Relaxed structures: C2/m Sr2Ru3O10(100) on Fm-3m Au(111)

3 cells of Sr2Ru3O10(100) on 15 of Au(111), with [011] along [01-1]; the film is strained by +3.8% and −2.5% in the plane and +0.2% along its normal. The learned potential PET-MAD placed the film on the substrate, for up to three pairs of terminations. DFT then relaxed up to 6 Å on each side of the interface, with the rest of the substrate held and the rest of the film rigid, and the same atoms of each slab alone.

The interface (75 Au, 90 O, 27 Ru and 18 Sr atoms), relaxed in r2SCAN+rVV10:
210
Lattice="-4.361 -7.5535 0 10.1757 -7.5535 0 0 0 40.32" pbc="T T F"
Au 5.816 -13.431 7.206
Au 1.455 -10.913 7.206
Au 4.363 -10.913 7.206
Au 7.27 -10.913 7.206
Au -2.906 -8.396 7.206
Au 0.002 -8.396 7.206
Au 2.909 -8.396 7.206
Au 5.816 -8.396 7.206
Au 8.724 -8.396 7.206
Au -1.452 -5.878 7.206
Au 1.455 -5.878 7.206
Au 4.362 -5.878 7.206
Au 7.27 -5.878 7.206
Au 0.001 -3.36 7.206
Au 2.909 -3.36 7.206
Au 4.361 -12.593 9.634
Au 0 -10.075 9.634
Au 2.908 -10.075 9.634
Au 5.815 -10.075 9.634
Au -1.454 -7.558 9.634
Au 1.454 -7.558 9.634
Au 4.361 -7.558 9.634
Au 7.269 -7.558 9.634
Au -2.907 -5.04 9.634
Au 0 -5.04 9.634
Au 2.908 -5.04 9.634
Au 5.815 -5.04 9.634
Au -1.454 -2.522 9.634
Au 1.454 -2.522 9.634
Au 0 -0.004 9.634
Au 2.907 -11.75 12.005
Au 5.815 -11.75 12.005
Au -1.454 -9.232 12.005
Au 1.454 -9.232 12.005
Au 4.361 -9.232 12.005
Au 7.268 -9.232 12.005
Au -2.907 -6.714 12.005
Au 0 -6.714 12.005
Au 2.907 -6.714 12.005
Au 5.815 -6.714 12.005
Au 8.722 -6.714 12.005
Au -1.454 -4.196 12.005
Au 1.454 -4.196 12.005
Au 4.361 -4.196 12.005
Au 0 -1.679 12.005
Au 7.24 -10.882 14.307
Au 1.479 -10.845 14.307
Au 5.806 -8.376 14.344
Au -0.014 -8.348 14.343
Au 8.733 -8.343 14.316
Au -1.453 -5.846 14.326
Au 4.328 -5.846 14.32
Au 0.044 -3.356 14.323
Au 5.783 -13.426 14.384
Au 4.355 -10.915 14.439
Au -2.945 -8.373 14.416
Au 2.924 -8.401 14.366
Au 1.461 -5.862 14.359
Au 7.293 -5.847 14.354
Au 2.882 -3.329 14.361
Au -1.38 -2.464 16.537
Au 7.242 -12.552 16.633
Au -0.013 -10.048 16.628
Au 5.814 -4.944 16.553
Au -1.47 -7.482 16.7
Au 1.497 -7.505 16.705
Au 4.377 -7.486 16.719
Au 7.288 -7.52 16.673
Au 0.022 -4.982 16.718
Au 2.951 -9.999 16.829
Au 5.853 -10.022 16.761
Au 2.912 -4.992 16.786
Au 5.832 -15.056 16.861
Au 4.375 -12.534 16.918
Au 1.476 -2.473 16.896
O 7.108 -8.693 19.007
O 0.801 -11.15 19.104
O -1.072 -6.179 19.081
O 9.678 -7.632 19.207
O 3.305 -10.124 19.252
Sr 6.101 -6.116 19.32
O 1.432 -5.111 19.302
Sr -2.058 -3.6 19.296
O 4.309 -12.657 19.418
Sr -0.107 -8.615 19.36
O 2.372 -7.619 19.528
O 0.492 -2.594 19.476
O 5.876 -10.552 20.543
O 6.867 -13.114 20.556
O 4.927 -8.09 20.577
O -2.349 -8.029 20.582
O 3.946 -5.521 20.617
O 2.988 -3.049 20.633
Ru 5.026 -13.994 20.688
Ru 3.956 -11.202 20.7
Ru 0.103 -1.126 20.704
Ru 3.076 -8.957 20.754
Ru 6.675 -8.82 20.788
Ru -1.573 -6.288 20.836
Ru 2.021 -6.165 20.776
Ru 1.155 -3.916 20.763
Ru 4.731 -3.786 20.858
O 8.527 -9.513 21.016
O 7.528 -7.042 21.001
O 2.222 -12.047 21.066
O 1.23 -9.55 21.124
O 0.28 -6.994 21.132
O -0.712 -4.51 21.068
O 4.693 -12.526 21.877
O 0.801 -2.427 21.927
O 2.766 -7.489 21.955
O 3.727 -10.029 22.217
O 9.988 -7.48 22.188
O 1.762 -4.962 22.265
O 6.614 -8.896 22.616
Sr 7.036 -11.566 22.669
Sr -1.185 -9.045 22.691
Sr 5.13 -6.566 22.687
O -1.676 -6.361 22.655
O 4.662 -3.862 22.676
Sr 2.211 -10.738 24.179
O 0.721 -8.432 24.218
Sr 8.51 -8.22 24.179
O 7.02 -5.914 24.218
Sr 0.273 -5.702 24.179
O -1.218 -3.396 24.218
O 5.732 -12.242 24.586
O 3.794 -7.206 24.586
O 1.855 -2.171 24.586
O 4.707 -9.761 24.856
O -3.531 -7.243 24.856
O 2.768 -4.725 24.856
O 7.135 -10.277 26.019
O -0.129 -10.216 26.001
O -1.103 -7.759 26.019
O 6.17 -7.698 26.001
O -2.067 -5.18 26.001
O 5.197 -5.241 26.019
Ru 6.207 -13.377 26.071
O 3.437 -11.73 26.145
Ru 5.339 -11.089 26.08
O 2.481 -9.152 26.127
Ru -2.899 -8.571 26.08
Ru 0.686 -8.457 26.074
Ru 4.269 -8.341 26.071
O 1.499 -6.695 26.145
O 8.78 -6.634 26.127
Ru 3.4 -6.054 26.08
Ru 6.985 -5.939 26.074
O 0.543 -4.116 26.127
Ru -1.253 -3.421 26.074
Ru 2.331 -3.306 26.071
O -0.439 -1.659 26.145
O 4.913 -9.669 27.293
O -3.324 -7.151 27.293
O 2.975 -4.633 27.293
O 5.824 -12.226 27.566
O 3.885 -7.19 27.566
O 1.947 -2.155 27.566
O 0.661 -8.479 27.928
O 6.961 -5.962 27.928
O -1.277 -3.444 27.928
Sr 1.106 -11.209 27.967
Sr 7.405 -8.691 27.967
Sr -0.832 -6.174 27.967
Sr 4.48 -12.852 29.502
Sr 2.541 -7.817 29.502
Sr 0.603 -2.781 29.502
O 3.011 -10.51 29.565
O 9.31 -7.993 29.565
O 1.073 -5.475 29.565
O 5.919 -9.367 29.924
O -2.319 -6.849 29.924
O 3.981 -4.332 29.924
O 6.838 -11.909 30.245
O -1.4 -9.391 30.245
O 4.9 -6.873 30.245
O 1.101 -9.832 31.113
O 8.408 -9.85 31.111
O 0.17 -7.332 31.111
O 7.4 -7.314 31.113
O -0.838 -4.796 31.113
O 6.47 -4.814 31.111
Ru 2.973 -10.551 31.373
Ru 6.565 -10.415 31.413
Ru 5.679 -8.167 31.421
Ru 9.272 -8.034 31.373
Ru -1.673 -7.897 31.413
Ru -2.559 -5.649 31.421
Ru 1.035 -5.516 31.373
Ru 4.626 -5.38 31.413
Ru 3.741 -3.131 31.421
O 5.654 -13.852 31.609
O 4.691 -11.299 31.599
O 3.716 -8.817 31.609
O 2.752 -6.263 31.599
O 1.778 -3.781 31.609
O 0.814 -1.227 31.599
O 7.222 -11.761 32.669
O -1.016 -9.243 32.669
O 5.283 -6.725 32.669
O 6.274 -9.244 32.873
O -1.963 -6.727 32.873
O 4.336 -4.209 32.873
Sr 1.4 -8.279 32.975
Sr 7.699 -5.761 32.975
Sr -0.538 -3.243 32.975
O 2.492 -10.731 33.093
O 8.792 -8.213 33.093
O 0.554 -5.695 33.093

The strained slab of C2/m Sr2Ru3O10(100) alone (90 O, 27 Ru and 18 Sr atoms), relaxed in r2SCAN+rVV10:
135
Lattice="-4.361 -7.5535 0 10.1757 -7.5535 0 0 0 28" pbc="T T F"
O 0.781 -11.213 6.984
O 7.08 -8.694 6.985
O -1.159 -6.176 6.983
Sr -0.034 -8.596 7.127
Sr 6.262 -6.081 7.13
Sr -1.974 -3.561 7.129
O 3.346 -10.157 7.214
O 9.645 -7.64 7.215
O 1.408 -5.122 7.214
O 4.304 -12.685 7.433
O 2.366 -7.649 7.43
O 0.427 -2.614 7.432
O 6.848 -13.14 8.523
O 5.876 -10.58 8.51
O -2.363 -8.061 8.509
O 4.91 -8.104 8.523
O 3.937 -5.544 8.509
O 2.971 -3.068 8.522
Ru 5.003 -14.014 8.675
Ru 3.946 -11.222 8.665
Ru 3.066 -8.978 8.674
Ru 6.649 -8.841 8.725
Ru -1.589 -6.323 8.724
Ru 2.008 -6.187 8.664
Ru 1.127 -3.943 8.674
Ru 4.71 -3.805 8.724
Ru 0.07 -1.151 8.665
O 2.2 -12.08 8.973
O 1.186 -9.556 8.964
O 8.499 -9.563 8.975
O 0.262 -7.045 8.972
O 7.486 -7.038 8.967
O -0.752 -4.52 8.966
O 4.677 -12.536 9.851
O 2.738 -7.5 9.851
O 0.8 -2.465 9.851
O 3.676 -10.033 10.164
O 9.976 -7.516 10.165
O 1.739 -4.999 10.164
O 6.595 -8.899 10.545
O -1.641 -6.383 10.543
O 4.657 -3.863 10.543
Sr 7.071 -11.589 10.579
Sr -1.167 -9.071 10.579
Sr 5.132 -6.552 10.579
Sr 2.223 -10.764 12.101
O 0.733 -8.458 12.14
Sr 8.523 -8.247 12.101
O 7.032 -5.941 12.14
Sr 0.285 -5.729 12.101
O -1.205 -3.423 12.14
O 5.744 -12.269 12.508
O 3.806 -7.233 12.508
O 1.868 -2.197 12.508
O 4.719 -9.788 12.777
O -3.519 -7.27 12.777
O 2.781 -4.752 12.777
O 7.147 -10.304 13.94
O -0.117 -10.243 13.923
O -1.09 -7.786 13.94
O 6.182 -7.725 13.923
O 5.209 -5.268 13.94
O -2.055 -5.207 13.923
Ru 6.22 -13.404 13.992
Ru 5.351 -11.116 14.002
O 2.493 -9.179 14.049
Ru -2.886 -8.598 14.002
Ru 0.698 -8.483 13.995
Ru 4.282 -8.368 13.992
O 8.793 -6.661 14.049
Ru 3.413 -6.08 14.002
Ru 6.997 -5.965 13.995
O 0.555 -4.143 14.049
Ru -1.24 -3.447 13.995
Ru 2.343 -3.332 13.992
O 3.45 -11.757 14.067
O 1.511 -6.721 14.067
O -0.427 -1.686 14.067
O 4.926 -9.695 15.215
O -3.312 -7.178 15.215
O 2.987 -4.66 15.215
O 5.836 -12.253 15.488
O 3.898 -7.217 15.488
O 1.959 -2.181 15.488
O 0.673 -8.506 15.85
O 6.973 -5.988 15.85
O -1.265 -3.47 15.85
Sr 1.118 -11.236 15.888
Sr 7.418 -8.718 15.888
Sr -0.82 -6.2 15.888
Sr 4.492 -12.879 17.424
Sr 2.554 -7.843 17.424
Sr 0.615 -2.808 17.424
O 3.023 -10.537 17.487
O 9.323 -8.019 17.487
O 1.085 -5.501 17.487
O 5.931 -9.394 17.845
O -2.306 -6.876 17.845
O 3.993 -4.358 17.845
O 6.85 -11.936 18.167
O -1.387 -9.418 18.167
O 4.912 -6.9 18.167
O 1.113 -9.859 19.035
O 8.42 -9.877 19.033
O 0.183 -7.359 19.033
O 7.412 -7.341 19.035
O -0.825 -4.823 19.035
O 6.482 -4.841 19.033
Ru 2.985 -10.578 19.295
Ru 6.577 -10.442 19.334
Ru 5.691 -8.193 19.343
Ru 9.285 -8.06 19.295
Ru -1.661 -7.924 19.334
Ru -2.546 -5.675 19.343
Ru 1.047 -5.542 19.295
Ru 4.639 -5.406 19.334
Ru 3.753 -3.158 19.343
O 5.667 -13.879 19.53
O 4.703 -11.325 19.521
O 3.728 -8.844 19.53
O 2.765 -6.29 19.521
O 1.79 -3.808 19.53
O 0.827 -1.254 19.521
O 7.234 -11.787 20.591
O -1.004 -9.27 20.591
O 5.296 -6.752 20.591
O 6.286 -9.271 20.795
O -1.951 -6.753 20.795
O 4.348 -4.235 20.795
Sr 1.412 -8.306 20.897
Sr 7.712 -5.788 20.897
Sr -0.526 -3.27 20.897
O 2.505 -10.758 21.015
O 8.804 -8.24 21.015
O 0.566 -5.722 21.015
